Relaxed structures from a DFT study of H at the (11-24)[1-100] symmetric tilt grain boundary in hcp Ru

They can include metastable forms and reference structures, such as a clean host or a free molecule. Learned potentials proposed many of the starting structures, and made any amorphous part.

A periodic cell (1 H and 120 Ru atoms), relaxed in r2SCAN with the first 20 atoms held:
121
Lattice="4.6836 -6.8859 0 4.6836 6.8859 0 0 0 25.7668" pbc="T T T"
Ru 4.286 -2.728 0
Ru 2.739 0.715 0
Ru 7.423 0.715 0
Ru 4.286 4.158 0
Ru 5.076 -5.179 1.162
Ru 1.949 -1.736 1.162
Ru 6.634 -1.736 1.162
Ru 5.076 1.707 1.162
Ru 4.274 -0.718 1.78
Ru 2.751 2.725 1.78
Ru 7.434 2.725 1.78
Ru 4.275 6.168 1.78
Ru 4.274 -0.718 23.987
Ru 2.751 2.725 23.987
Ru 7.434 2.725 23.987
Ru 4.275 6.168 23.987
Ru 5.076 -5.179 24.605
Ru 1.949 -1.736 24.605
Ru 6.634 -1.736 24.605
Ru 5.076 1.707 24.605
Ru 5.043 -3.054 2.615
Ru 1.981 0.389 2.615
Ru 6.664 0.389 2.616
Ru 5.043 3.832 2.615
Ru 4.254 -5.439 3.557
Ru 2.769 -1.996 3.558
Ru 7.453 -1.995 3.557
Ru 4.254 1.447 3.557
Ru 5.071 -0.932 4.333
Ru 1.952 2.512 4.333
Ru 6.635 2.511 4.333
Ru 5.072 5.954 4.333
Ru 4.298 -3.318 5.187
Ru 2.723 0.125 5.187
Ru 7.408 0.125 5.187
Ru 4.298 3.568 5.187
Ru 5.077 -5.692 6.005
Ru 1.945 -2.247 6.005
Ru 6.628 -2.247 6.005
Ru 5.077 1.194 6.005
Ru 4.287 -1.198 6.871
Ru 2.735 2.245 6.869
Ru 7.419 2.244 6.868
Ru 4.287 5.687 6.871
Ru 5.064 -3.573 7.688
Ru 1.957 -0.129 7.692
Ru 6.639 -0.128 7.69
Ru 5.065 3.315 7.688
Ru 4.289 -5.959 8.542
Ru 2.728 -2.513 8.544
Ru 7.411 -2.513 8.545
Ru 4.295 0.929 8.54
Ru 5.109 -1.451 9.32
Ru 1.907 1.994 9.313
Ru 6.598 1.998 9.317
Ru 5.108 5.432 9.319
Ru 2.686 -0.392 10.235
Ru 4.322 -3.841 10.256
Ru 7.383 -0.388 10.264
Ru 4.323 3.055 10.263
Ru 5.082 -6.171 11.096
Ru 1.928 -2.735 11.099
Ru 6.613 -2.722 11.1
Ru 5.104 0.721 11.092
Ru 4.294 -1.739 11.722
Ru 7.415 1.735 11.722
Ru 2.709 1.769 11.721
Ru 4.289 5.178 11.721
H 3.528 0.022 12.059
Ru 5.079 -4.161 12.879
Ru 1.94 -0.716 12.886
Ru 6.634 -0.721 12.893
Ru 5.086 2.73 12.896
Ru 7.422 1.731 14.05
Ru 4.285 5.172 14.05
Ru 4.298 -1.719 14.06
Ru 2.739 1.742 14.06
Ru 5.094 -6.175 14.672
Ru 1.935 -2.729 14.662
Ru 6.62 -2.728 14.675
Ru 5.097 0.715 14.68
Ru 4.326 -3.836 15.504
Ru 2.709 -0.39 15.511
Ru 7.389 -0.391 15.509
Ru 4.33 3.051 15.51
Ru 1.914 1.993 16.448
Ru 6.6 1.993 16.448
Ru 5.114 5.436 16.445
Ru 5.115 -1.449 16.452
Ru 4.297 -5.957 17.226
Ru 2.732 -2.515 17.224
Ru 7.417 -2.514 17.227
Ru 4.297 0.929 17.227
Ru 5.067 -3.57 18.078
Ru 1.962 -0.128 18.077
Ru 6.646 -0.127 18.077
Ru 5.069 3.316 18.077
Ru 4.29 -1.2 18.897
Ru 2.737 2.244 18.897
Ru 7.422 2.244 18.897
Ru 4.292 5.686 18.896
Ru 5.08 -5.69 19.762
Ru 1.95 -2.247 19.762
Ru 6.633 -2.248 19.762
Ru 5.08 1.196 19.762
Ru 4.303 -3.319 20.582
Ru 2.725 0.124 20.581
Ru 7.409 0.124 20.581
Ru 4.303 3.567 20.582
Ru 5.074 -0.932 21.434
Ru 1.955 2.511 21.433
Ru 6.638 2.511 21.433
Ru 5.074 5.953 21.433
Ru 4.256 -5.441 22.209
Ru 2.771 -1.997 22.21
Ru 7.455 -1.997 22.21
Ru 4.256 1.445 22.21
Ru 5.045 -3.055 23.152
Ru 1.982 0.389 23.152
Ru 6.665 0.389 23.152
Ru 5.045 3.831 23.151

A periodic cell (1 H and 120 Ru atoms), relaxed in r2SCAN with the first 20 atoms held:
121
Lattice="4.6836 -6.8859 0 4.6836 6.8859 0 0 0 25.7668" pbc="T T T"
Ru 4.286 -2.728 0
Ru 2.739 0.715 0
Ru 7.423 0.715 0
Ru 4.286 4.158 0
Ru 5.076 -5.179 1.162
Ru 1.949 -1.736 1.162
Ru 6.634 -1.736 1.162
Ru 5.076 1.707 1.162
Ru 4.274 -0.718 1.78
Ru 2.751 2.725 1.78
Ru 7.434 2.725 1.78
Ru 4.275 6.168 1.78
Ru 4.274 -0.718 23.987
Ru 2.751 2.725 23.987
Ru 7.434 2.725 23.987
Ru 4.275 6.168 23.987
Ru 5.076 -5.179 24.605
Ru 1.949 -1.736 24.605
Ru 6.634 -1.736 24.605
Ru 5.076 1.707 24.605
Ru 5.044 -3.054 2.615
Ru 1.981 0.389 2.615
Ru 6.665 0.389 2.615
Ru 5.044 3.831 2.615
Ru 4.255 -5.439 3.557
Ru 2.77 -1.996 3.557
Ru 7.454 -1.996 3.557
Ru 4.255 1.446 3.556
Ru 5.073 -0.932 4.332
Ru 1.953 2.511 4.333
Ru 6.637 2.511 4.333
Ru 5.073 5.954 4.333
Ru 4.3 -3.319 5.187
Ru 2.725 0.124 5.186
Ru 7.409 0.124 5.186
Ru 4.3 3.568 5.187
Ru 5.079 -5.692 6.005
Ru 1.948 -2.248 6.005
Ru 6.63 -2.248 6.005
Ru 5.079 1.194 6.004
Ru 4.289 -1.198 6.869
Ru 2.737 2.244 6.868
Ru 7.421 2.243 6.869
Ru 4.289 5.687 6.871
Ru 5.066 -3.572 7.687
Ru 1.959 -0.13 7.689
Ru 6.642 -0.129 7.69
Ru 5.069 3.314 7.687
Ru 4.294 -5.958 8.543
Ru 2.732 -2.515 8.545
Ru 7.414 -2.514 8.541
Ru 4.295 0.929 8.54
Ru 5.113 -1.451 9.318
Ru 1.91 1.991 9.311
Ru 6.598 1.993 9.318
Ru 5.112 5.432 9.321
Ru 2.702 -0.394 10.247
Ru 4.324 -3.837 10.264
Ru 7.385 -0.39 10.261
Ru 4.332 3.053 10.255
Ru 5.093 -6.174 11.091
Ru 1.932 -2.733 11.1
Ru 6.614 -2.724 11.097
Ru 5.103 0.716 11.084
Ru 4.296 -1.718 11.714
Ru 7.421 1.731 11.72
Ru 2.733 1.752 11.698
Ru 4.283 5.171 11.718
Ru 5.086 -4.165 12.884
Ru 1.95 -0.742 12.884
Ru 6.628 -0.722 12.884
H 3.338 0.343 12.874
Ru 5.087 2.729 12.884
Ru 7.423 1.732 14.046
Ru 4.282 5.171 14.049
Ru 4.296 -1.718 14.053
Ru 2.735 1.752 14.068
Ru 5.093 -6.173 14.677
Ru 1.934 -2.732 14.668
Ru 6.616 -2.723 14.671
Ru 5.102 0.717 14.684
Ru 4.324 -3.835 15.505
Ru 2.704 -0.393 15.519
Ru 7.386 -0.389 15.507
Ru 4.331 3.054 15.512
Ru 5.113 -1.449 16.45
Ru 6.598 1.994 16.447
Ru 5.112 5.435 16.447
Ru 1.91 1.993 16.455
Ru 4.294 -5.957 17.225
Ru 2.732 -2.514 17.223
Ru 7.414 -2.513 17.226
Ru 4.295 0.93 17.229
Ru 5.065 -3.57 18.078
Ru 1.961 -0.128 18.078
Ru 6.644 -0.127 18.077
Ru 5.067 3.316 18.078
Ru 4.289 -1.198 18.898
Ru 2.736 2.245 18.899
Ru 7.42 2.244 18.898
Ru 4.29 5.687 18.896
Ru 5.079 -5.69 19.762
Ru 1.949 -2.247 19.762
Ru 6.631 -2.247 19.762
Ru 5.079 1.196 19.762
Ru 4.302 -3.319 20.582
Ru 2.724 0.125 20.581
Ru 7.408 0.125 20.581
Ru 4.302 3.567 20.582
Ru 5.073 -0.932 21.434
Ru 1.954 2.512 21.434
Ru 6.637 2.512 21.434
Ru 5.073 5.954 21.433
Ru 4.256 -5.44 22.21
Ru 2.771 -1.996 22.211
Ru 7.454 -1.996 22.21
Ru 4.256 1.446 22.21
Ru 5.045 -3.054 23.151
Ru 1.981 0.389 23.152
Ru 6.665 0.389 23.152
Ru 5.045 3.831 23.151

A periodic cell (1 H and 120 Ru atoms), relaxed in r2SCAN with the first 20 atoms held:
121
Lattice="4.6836 -6.8859 0 4.6836 6.8859 0 0 0 25.7668" pbc="T T T"
Ru 4.286 -2.728 0
Ru 2.739 0.715 0
Ru 7.423 0.715 0
Ru 4.286 4.158 0
Ru 5.076 -5.179 1.162
Ru 1.949 -1.736 1.162
Ru 6.634 -1.736 1.162
Ru 5.076 1.707 1.162
Ru 4.274 -0.718 1.78
Ru 2.751 2.725 1.78
Ru 7.434 2.725 1.78
Ru 4.275 6.168 1.78
Ru 4.274 -0.718 23.987
Ru 2.751 2.725 23.987
Ru 7.434 2.725 23.987
Ru 4.275 6.168 23.987
Ru 5.076 -5.179 24.605
Ru 1.949 -1.736 24.605
Ru 6.634 -1.736 24.605
Ru 5.076 1.707 24.605
Ru 5.043 -3.054 2.615
Ru 1.981 0.389 2.615
Ru 6.665 0.388 2.615
Ru 5.043 3.832 2.615
Ru 4.255 -5.438 3.557
Ru 2.769 -1.996 3.557
Ru 7.453 -1.996 3.557
Ru 4.254 1.447 3.557
Ru 5.072 -0.931 4.332
Ru 1.952 2.511 4.332
Ru 6.635 2.511 4.333
Ru 5.072 5.955 4.333
Ru 4.298 -3.317 5.187
Ru 2.724 0.125 5.185
Ru 7.408 0.126 5.185
Ru 4.3 3.569 5.187
Ru 5.078 -5.69 6.004
Ru 1.946 -2.248 6.005
Ru 6.629 -2.247 6.004
Ru 5.077 1.196 6.005
Ru 4.287 -1.198 6.87
Ru 2.736 2.244 6.868
Ru 7.419 2.245 6.87
Ru 4.288 5.689 6.87
Ru 5.065 -3.571 7.687
Ru 1.957 -0.128 7.687
Ru 6.64 -0.127 7.689
Ru 5.066 3.315 7.69
Ru 4.292 -5.955 8.541
Ru 2.73 -2.515 8.542
Ru 7.412 -2.512 8.538
Ru 4.293 0.929 8.544
Ru 5.109 -1.449 9.321
Ru 1.912 1.993 9.311
Ru 6.597 1.99 9.321
Ru 5.112 5.438 9.318
Ru 4.325 3.056 10.246
Ru 4.322 -3.833 10.26
Ru 2.701 -0.394 10.26
Ru 7.38 -0.39 10.26
Ru 5.092 -6.172 11.094
Ru 1.933 -2.729 11.094
Ru 6.605 -2.72 11.08
Ru 5.091 0.714 11.102
Ru 4.288 -1.709 11.719
Ru 2.719 1.727 11.701
Ru 7.426 1.728 11.718
Ru 4.294 5.191 11.715
Ru 5.072 -4.162 12.885
Ru 1.948 -0.713 12.884
Ru 6.626 -0.721 12.885
Ru 5.095 2.741 12.885
H 3.386 3.131 12.89
Ru 4.29 -1.71 14.048
Ru 7.43 1.726 14.048
Ru 2.724 1.725 14.067
Ru 4.296 5.19 14.052
Ru 5.094 -6.172 14.675
Ru 1.937 -2.73 14.673
Ru 6.609 -2.72 14.688
Ru 5.092 0.714 14.667
Ru 4.323 -3.833 15.508
Ru 2.703 -0.395 15.508
Ru 7.383 -0.39 15.508
Ru 4.326 3.057 15.523
Ru 5.111 -1.448 16.447
Ru 6.599 1.991 16.445
Ru 5.114 5.439 16.45
Ru 1.913 1.994 16.455
Ru 4.294 -5.955 17.227
Ru 2.731 -2.515 17.226
Ru 7.413 -2.513 17.23
Ru 4.295 0.929 17.224
Ru 5.065 -3.57 18.078
Ru 1.96 -0.128 18.08
Ru 6.643 -0.127 18.078
Ru 5.066 3.315 18.075
Ru 4.288 -1.199 18.898
Ru 2.737 2.244 18.899
Ru 7.419 2.244 18.897
Ru 4.29 5.688 18.898
Ru 5.079 -5.689 19.763
Ru 1.948 -2.248 19.762
Ru 6.631 -2.247 19.763
Ru 5.078 1.196 19.762
Ru 4.301 -3.319 20.582
Ru 2.724 0.125 20.582
Ru 7.408 0.125 20.582
Ru 4.303 3.568 20.582
Ru 5.073 -0.932 21.434
Ru 1.954 2.512 21.434
Ru 6.637 2.511 21.434
Ru 5.073 5.954 21.434
Ru 4.255 -5.44 22.21
Ru 2.77 -1.997 22.211
Ru 7.454 -1.996 22.211
Ru 4.256 1.446 22.21
Ru 5.045 -3.054 23.151
Ru 1.981 0.389 23.152
Ru 6.665 0.389 23.152
Ru 5.045 3.831 23.151

A periodic cell (1 H and 120 Ru atoms), relaxed in r2SCAN with the first 20 atoms held:
121
Lattice="4.6836 -6.8859 0 4.6836 6.8859 0 0 0 25.7668" pbc="T T T"
Ru 4.286 -2.728 0
Ru 2.739 0.715 0
Ru 7.423 0.715 0
Ru 4.286 4.158 0
Ru 5.076 -5.179 1.162
Ru 1.949 -1.736 1.162
Ru 6.634 -1.736 1.162
Ru 5.076 1.707 1.162
Ru 4.274 -0.718 1.78
Ru 2.751 2.725 1.78
Ru 7.434 2.725 1.78
Ru 4.275 6.168 1.78
Ru 4.274 -0.718 23.987
Ru 2.751 2.725 23.987
Ru 7.434 2.725 23.987
Ru 4.275 6.168 23.987
Ru 5.076 -5.179 24.605
Ru 1.949 -1.736 24.605
Ru 6.634 -1.736 24.605
Ru 5.076 1.707 24.605
Ru 5.043 -3.054 2.614
Ru 1.981 0.388 2.616
Ru 6.665 0.388 2.615
Ru 5.043 3.832 2.615
Ru 4.254 -5.441 3.556
Ru 2.769 -1.996 3.556
Ru 7.454 -1.996 3.559
Ru 4.255 1.448 3.557
Ru 5.074 -0.932 4.33
Ru 1.951 2.51 4.334
Ru 6.637 2.509 4.336
Ru 5.072 5.952 4.332
Ru 4.299 -3.318 5.19
Ru 2.723 0.123 5.182
Ru 7.409 0.122 5.187
Ru 4.301 3.567 5.191
Ru 5.073 -5.688 6.004
Ru 1.943 -2.251 6.002
Ru 6.628 -2.25 6.008
Ru 5.082 1.195 6.005
Ru 4.302 -1.206 6.844
Ru 7.421 2.244 6.876
Ru 2.733 2.25 6.874
Ru 4.288 5.688 6.876
Ru 5.069 -3.578 7.693
Ru 1.925 -0.114 7.678
Ru 6.651 -0.127 7.691
Ru 5.071 3.318 7.693
Ru 7.418 -2.514 8.549
Ru 4.295 -5.958 8.554
Ru 2.713 -2.552 8.555
H 3.5 -0.788 8.589
Ru 4.306 0.966 8.552
Ru 5.147 -1.465 9.344
Ru 1.909 1.997 9.33
Ru 6.59 1.983 9.332
Ru 5.101 5.432 9.333
Ru 4.328 -3.84 10.274
Ru 2.682 -0.389 10.308
Ru 7.385 -0.392 10.273
Ru 4.326 3.049 10.275
Ru 5.093 -6.169 11.114
Ru 1.926 -2.732 11.12
Ru 6.617 -2.728 11.117
Ru 5.097 0.717 11.127
Ru 4.292 -1.713 11.734
Ru 2.732 1.737 11.73
Ru 7.417 1.734 11.728
Ru 4.287 5.177 11.73
Ru 5.084 -4.16 12.893
Ru 1.945 -0.721 12.895
Ru 6.63 -0.717 12.892
Ru 5.079 2.726 12.892
Ru 4.295 -1.71 14.055
Ru 2.739 1.733 14.055
Ru 7.423 1.733 14.052
Ru 4.294 5.178 14.053
Ru 5.095 -6.171 14.669
Ru 1.937 -2.73 14.667
Ru 6.621 -2.729 14.669
Ru 5.094 0.716 14.668
Ru 4.325 -3.834 15.507
Ru 2.705 -0.392 15.507
Ru 7.388 -0.392 15.506
Ru 4.326 3.052 15.507
Ru 5.115 -1.448 16.449
Ru 1.916 1.994 16.448
Ru 6.599 1.993 16.447
Ru 5.115 5.438 16.449
Ru 4.297 -5.957 17.224
Ru 2.732 -2.514 17.224
Ru 7.416 -2.514 17.224
Ru 4.297 0.93 17.224
Ru 5.068 -3.57 18.076
Ru 1.962 -0.127 18.077
Ru 6.646 -0.127 18.077
Ru 5.068 3.316 18.076
Ru 4.291 -1.199 18.896
Ru 2.738 2.245 18.896
Ru 7.422 2.244 18.896
Ru 4.291 5.687 18.896
Ru 5.08 -5.69 19.762
Ru 1.949 -2.247 19.762
Ru 6.633 -2.247 19.762
Ru 5.08 1.196 19.762
Ru 4.303 -3.319 20.581
Ru 2.725 0.124 20.581
Ru 7.409 0.124 20.581
Ru 4.303 3.567 20.581
Ru 5.074 -0.932 21.433
Ru 1.955 2.511 21.433
Ru 6.638 2.511 21.433
Ru 5.074 5.954 21.433
Ru 4.256 -5.44 22.209
Ru 2.771 -1.997 22.21
Ru 7.455 -1.997 22.21
Ru 4.256 1.446 22.209
Ru 5.045 -3.054 23.151
Ru 1.982 0.389 23.152
Ru 6.665 0.389 23.152
Ru 5.045 3.831 23.151

A periodic cell (1 H and 119 Ru atoms), relaxed in r2SCAN with the first 20 atoms held:
120
Lattice="4.6836 -6.8859 0 4.6836 6.8859 0 0 0 25.7668" pbc="T T T"
Ru 4.286 -2.728 0
Ru 2.739 0.715 0
Ru 7.423 0.715 0
Ru 4.286 4.158 0
Ru 5.076 -5.179 1.162
Ru 1.949 -1.736 1.162
Ru 6.634 -1.736 1.162
Ru 5.076 1.707 1.162
Ru 4.274 -0.718 1.78
Ru 2.751 2.725 1.78
Ru 7.434 2.725 1.78
Ru 4.275 6.168 1.78
Ru 4.274 -0.718 23.987
Ru 2.751 2.725 23.987
Ru 7.434 2.725 23.987
Ru 4.275 6.168 23.987
Ru 5.076 -5.179 24.605
Ru 1.949 -1.736 24.605
Ru 6.634 -1.736 24.605
Ru 5.076 1.707 24.605
Ru 5.044 -3.053 2.626
Ru 1.98 0.391 2.625
Ru 6.664 0.391 2.622
Ru 5.042 3.835 2.625
Ru 4.255 -5.433 3.566
Ru 2.769 -1.993 3.573
Ru 7.453 -1.99 3.569
Ru 4.256 1.449 3.571
Ru 5.072 -0.929 4.347
Ru 6.634 2.517 4.349
Ru 5.071 5.958 4.347
Ru 1.953 2.513 4.354
Ru 4.299 -3.314 5.209
Ru 2.727 0.131 5.208
Ru 7.407 0.125 5.209
Ru 4.294 3.563 5.218
Ru 5.076 -5.685 6.032
Ru 1.947 -2.239 6.031
Ru 6.626 -2.243 6.03
Ru 5.077 1.2 6.029
Ru 4.293 -1.199 6.901
Ru 2.729 2.252 6.912
Ru 7.421 2.256 6.891
Ru 4.281 5.694 6.888
Ru 5.078 -3.582 7.727
Ru 1.949 -0.119 7.722
Ru 6.646 -0.114 7.717
Ru 5.056 3.32 7.718
Ru 4.29 -5.963 8.591
Ru 2.733 -2.489 8.586
Ru 7.408 -2.52 8.59
Ru 4.287 0.926 8.585
Ru 6.591 2.017 9.336
Ru 5.096 5.431 9.34
Ru 5.123 -1.444 9.352
Ru 1.938 2.013 9.434
Ru 4.337 -3.829 10.292
Ru 2.687 -0.363 10.275
Ru 7.379 -0.345 10.306
Ru 4.248 3.056 10.281
Ru 1.916 -2.708 11.117
Ru 6.623 -2.727 11.123
Ru 5.068 0.698 11.121
Ru 5.102 -6.158 11.187
Ru 4.26 -1.692 11.72
Ru 7.396 1.778 11.73
Ru 4.284 5.182 11.719
H 3.81 2.003 11.912
Ru 5.067 -4.147 12.886
Ru 1.94 -0.718 12.908
Ru 6.628 -0.7 12.888
Ru 5.089 2.765 12.917
Ru 2.7 1.744 13.773
Ru 4.275 -1.697 14.034
Ru 7.41 1.749 14.043
Ru 4.292 5.174 14.039
Ru 5.084 -6.166 14.592
Ru 6.622 -2.739 14.605
Ru 5.093 0.708 14.64
Ru 1.934 -2.721 14.671
Ru 4.282 3.017 15.447
Ru 4.322 -3.823 15.491
Ru 2.694 -0.359 15.464
Ru 7.374 -0.389 15.478
Ru 1.939 1.993 16.302
Ru 5.114 -1.446 16.423
Ru 6.594 2.003 16.431
Ru 5.102 5.431 16.427
Ru 4.297 -5.959 17.185
Ru 2.732 -2.507 17.201
Ru 7.414 -2.515 17.185
Ru 4.297 0.928 17.188
Ru 5.085 -3.585 18.029
Ru 1.958 -0.121 18.033
Ru 5.059 3.32 18.049
Ru 6.647 -0.125 18.054
Ru 2.73 2.247 18.846
Ru 4.293 -1.196 18.873
Ru 7.423 2.247 18.874
Ru 4.286 5.69 18.873
Ru 5.081 -5.689 19.737
Ru 1.947 -2.243 19.738
Ru 6.633 -2.244 19.737
Ru 5.079 1.198 19.741
Ru 4.305 -3.318 20.558
Ru 2.725 0.127 20.555
Ru 7.409 0.127 20.566
Ru 4.299 3.565 20.559
Ru 5.073 -0.933 21.416
Ru 1.954 2.512 21.412
Ru 6.638 2.513 21.417
Ru 5.073 5.953 21.416
Ru 4.259 -5.437 22.196
Ru 2.77 -1.995 22.196
Ru 7.453 -1.996 22.196
Ru 4.256 1.447 22.197
Ru 5.046 -3.055 23.141
Ru 1.98 0.39 23.141
Ru 6.664 0.389 23.142
Ru 5.045 3.833 23.141

A periodic cell (1 H and 120 Ru atoms), relaxed in r2SCAN with the first 20 atoms held:
121
Lattice="4.6836 -6.8859 0 4.6836 6.8859 0 0 0 25.7668" pbc="T T T"
Ru 4.286 -2.728 0
Ru 2.739 0.715 0
Ru 7.423 0.715 0
Ru 4.286 4.158 0
Ru 5.076 -5.179 1.162
Ru 1.949 -1.736 1.162
Ru 6.634 -1.736 1.162
Ru 5.076 1.707 1.162
Ru 4.274 -0.718 1.78
Ru 2.751 2.725 1.78
Ru 7.434 2.725 1.78
Ru 4.275 6.168 1.78
Ru 4.274 -0.718 23.987
Ru 2.751 2.725 23.987
Ru 7.434 2.725 23.987
Ru 4.275 6.168 23.987
Ru 5.076 -5.179 24.605
Ru 1.949 -1.736 24.605
Ru 6.634 -1.736 24.605
Ru 5.076 1.707 24.605
Ru 5.044 -3.054 2.614
Ru 1.982 0.389 2.614
Ru 6.665 0.388 2.614
Ru 5.044 3.831 2.614
Ru 4.255 -5.439 3.556
Ru 2.771 -1.997 3.557
Ru 7.454 -1.997 3.557
Ru 4.255 1.447 3.556
Ru 5.073 -0.932 4.331
Ru 1.953 2.511 4.332
Ru 6.637 2.511 4.332
Ru 5.073 5.953 4.332
Ru 4.3 -3.319 5.186
Ru 2.726 0.124 5.184
Ru 7.41 0.124 5.185
Ru 4.3 3.568 5.185
Ru 5.079 -5.692 6.005
Ru 1.947 -2.249 6.005
Ru 6.63 -2.249 6.002
Ru 5.079 1.194 6.004
Ru 4.288 -1.199 6.868
Ru 2.737 2.243 6.868
Ru 7.422 2.242 6.87
Ru 4.291 5.689 6.868
Ru 5.068 -3.573 7.687
Ru 1.959 -0.131 7.687
Ru 6.643 -0.129 7.687
Ru 5.068 3.314 7.687
Ru 4.297 -5.959 8.546
Ru 2.731 -2.516 8.54
Ru 7.418 -2.516 8.529
Ru 4.293 0.93 8.542
Ru 5.103 -1.445 9.311
Ru 1.917 1.992 9.319
Ru 6.599 1.991 9.317
Ru 5.113 5.433 9.318
Ru 4.317 -3.836 10.257
Ru 2.7 -0.395 10.263
Ru 7.393 -0.392 10.258
Ru 4.324 3.047 10.264
Ru 6.622 -2.735 11.036
Ru 5.093 -6.173 11.101
Ru 1.933 -2.734 11.097
Ru 5.093 0.715 11.094
Ru 4.281 -1.705 11.715
Ru 2.744 1.719 11.72
Ru 7.418 1.728 11.716
Ru 4.299 5.177 11.72
Ru 5.079 -4.17 12.884
H 6.251 -2.646 12.884
Ru 1.947 -0.727 12.884
Ru 6.639 -0.713 12.884
Ru 5.087 2.719 12.884
Ru 2.747 1.719 14.047
Ru 4.3 5.177 14.047
Ru 4.282 -1.705 14.052
Ru 7.421 1.727 14.05
Ru 5.094 -6.173 14.667
Ru 1.937 -2.734 14.67
Ru 6.625 -2.734 14.732
Ru 5.094 0.715 14.675
Ru 4.318 -3.835 15.511
Ru 2.702 -0.395 15.505
Ru 7.396 -0.392 15.51
Ru 4.326 3.048 15.504
Ru 1.919 1.993 16.447
Ru 6.601 1.992 16.449
Ru 5.114 5.434 16.449
Ru 5.105 -1.444 16.457
Ru 4.299 -5.959 17.222
Ru 2.733 -2.516 17.228
Ru 7.419 -2.517 17.239
Ru 4.295 0.931 17.227
Ru 5.068 -3.572 18.079
Ru 1.962 -0.131 18.08
Ru 6.646 -0.128 18.08
Ru 5.068 3.316 18.078
Ru 4.29 -1.2 18.9
Ru 2.737 2.243 18.898
Ru 7.422 2.242 18.897
Ru 4.293 5.688 18.899
Ru 5.08 -5.691 19.762
Ru 1.95 -2.248 19.763
Ru 6.633 -2.249 19.765
Ru 5.08 1.195 19.763
Ru 4.303 -3.32 20.583
Ru 2.726 0.123 20.583
Ru 7.409 0.124 20.582
Ru 4.303 3.567 20.583
Ru 5.074 -0.932 21.436
Ru 1.954 2.511 21.434
Ru 6.638 2.512 21.435
Ru 5.074 5.953 21.435
Ru 4.256 -5.441 22.21
Ru 2.772 -1.997 22.211
Ru 7.455 -1.997 22.211
Ru 4.256 1.446 22.21
Ru 5.045 -3.055 23.152
Ru 1.982 0.388 23.152
Ru 6.665 0.389 23.153
Ru 5.045 3.831 23.152

A slab (1 H and 120 Ru atoms, net moment 6.7 μB), relaxed in r2SCAN with the first 20 atoms held:
121
Lattice="4.6836 -6.8859 0 4.6836 6.8859 0 0 0 37.31" pbc="T T F"
Ru 4.282 -0.715 16.455
Ru 2.748 2.728 16.455
Ru 7.431 2.728 16.455
Ru 4.282 6.171 16.455
Ru 5.079 -5.176 17.073
Ru 1.951 -1.733 17.073
Ru 6.635 -1.733 17.073
Ru 5.079 1.71 17.073
Ru 4.288 -2.728 18.237
Ru 2.741 0.715 18.237
Ru 7.425 0.715 18.237
Ru 4.289 4.158 18.237
Ru 5.077 -5.18 19.399
Ru 1.953 -1.737 19.399
Ru 6.638 -1.737 19.399
Ru 5.076 1.706 19.399
Ru 4.279 -0.718 20.015
Ru 2.751 2.725 20.015
Ru 7.434 2.725 20.015
Ru 4.279 6.168 20.015
Ru 4.287 -1.722 6.493
Ru 2.744 1.72 6.493
Ru 7.427 1.72 6.493
Ru 4.287 5.164 6.493
Ru 5.06 -6.205 7.265
Ru 1.97 -2.762 7.265
Ru 6.654 -2.763 7.265
Ru 5.06 0.681 7.265
Ru 4.314 -3.807 7.982
Ru 2.715 -0.365 7.981
Ru 7.399 -0.365 7.981
Ru 4.314 3.079 7.982
Ru 5.087 -1.439 8.863
Ru 1.944 2.005 8.863
Ru 6.628 2.005 8.863
Ru 5.087 5.447 8.863
Ru 4.294 -5.95 9.701
Ru 2.736 -2.507 9.7
Ru 7.42 -2.507 9.7
Ru 4.294 0.936 9.701
Ru 5.073 -3.573 10.541
Ru 1.957 -0.13 10.541
Ru 6.641 -0.13 10.541
Ru 5.073 3.313 10.541
Ru 4.295 -1.191 11.364
Ru 2.735 2.251 11.364
Ru 7.418 2.251 11.364
Ru 4.295 5.695 11.364
Ru 5.087 -5.691 12.214
Ru 1.944 -2.248 12.214
Ru 6.628 -2.248 12.214
Ru 5.087 1.195 12.214
Ru 4.302 -3.311 13.053
Ru 2.729 0.132 13.053
Ru 7.412 0.132 13.053
Ru 4.302 3.574 13.052
Ru 5.075 -0.923 13.898
Ru 1.955 2.521 13.898
Ru 6.639 2.52 13.898
Ru 5.075 5.963 13.898
Ru 4.259 -5.429 14.676
Ru 2.771 -1.986 14.676
Ru 7.455 -1.986 14.677
Ru 4.259 1.457 14.676
Ru 5.048 -3.056 15.612
Ru 1.982 0.387 15.612
Ru 6.666 0.387 15.612
Ru 5.048 3.83 15.612
Ru 5.047 -3.054 20.854
Ru 1.984 0.388 20.855
Ru 6.667 0.389 20.854
Ru 5.046 3.832 20.854
Ru 4.26 -5.437 21.797
Ru 2.772 -1.995 21.796
Ru 7.455 -1.995 21.796
Ru 4.259 1.448 21.796
Ru 5.076 -0.933 22.576
Ru 1.956 2.511 22.578
Ru 6.64 2.512 22.576
Ru 5.075 5.953 22.577
Ru 4.305 -3.318 23.426
Ru 2.727 0.126 23.428
Ru 7.411 0.126 23.427
Ru 4.304 3.568 23.427
Ru 5.084 -5.684 24.244
Ru 1.949 -2.24 24.244
Ru 6.631 -2.24 24.242
Ru 5.084 1.204 24.241
Ru 4.295 -1.197 25.11
Ru 2.736 2.243 25.114
Ru 7.422 2.243 25.11
Ru 4.294 5.688 25.11
Ru 5.076 -3.581 25.941
Ru 1.954 -0.137 25.941
Ru 6.637 -0.135 25.939
Ru 5.077 3.306 25.938
Ru 4.301 -5.956 26.776
Ru 2.735 -2.514 26.77
Ru 7.412 -2.514 26.77
Ru 4.299 0.925 26.773
Ru 5.08 -1.438 27.587
Ru 1.949 1.998 27.608
Ru 6.637 2.003 27.601
Ru 5.082 5.441 27.599
Ru 4.291 -3.828 28.463
Ru 2.741 -0.398 28.463
Ru 7.429 -0.389 28.456
Ru 4.286 3.051 28.452
Ru 5.046 -6.2 29.332
Ru 6.654 -2.751 29.301
Ru 1.952 -2.749 29.307
Ru 5.062 0.69 29.311
Ru 7.389 1.744 30.04
Ru 4.31 5.177 30.047
Ru 4.301 -1.696 30.095
Ru 2.724 1.743 30.053
Ru 5.125 -4.093 30.812
Ru 1.932 -0.665 30.825
Ru 6.654 -0.647 30.826
Ru 5.072 2.775 30.816
H 4.372 -2.626 31.614
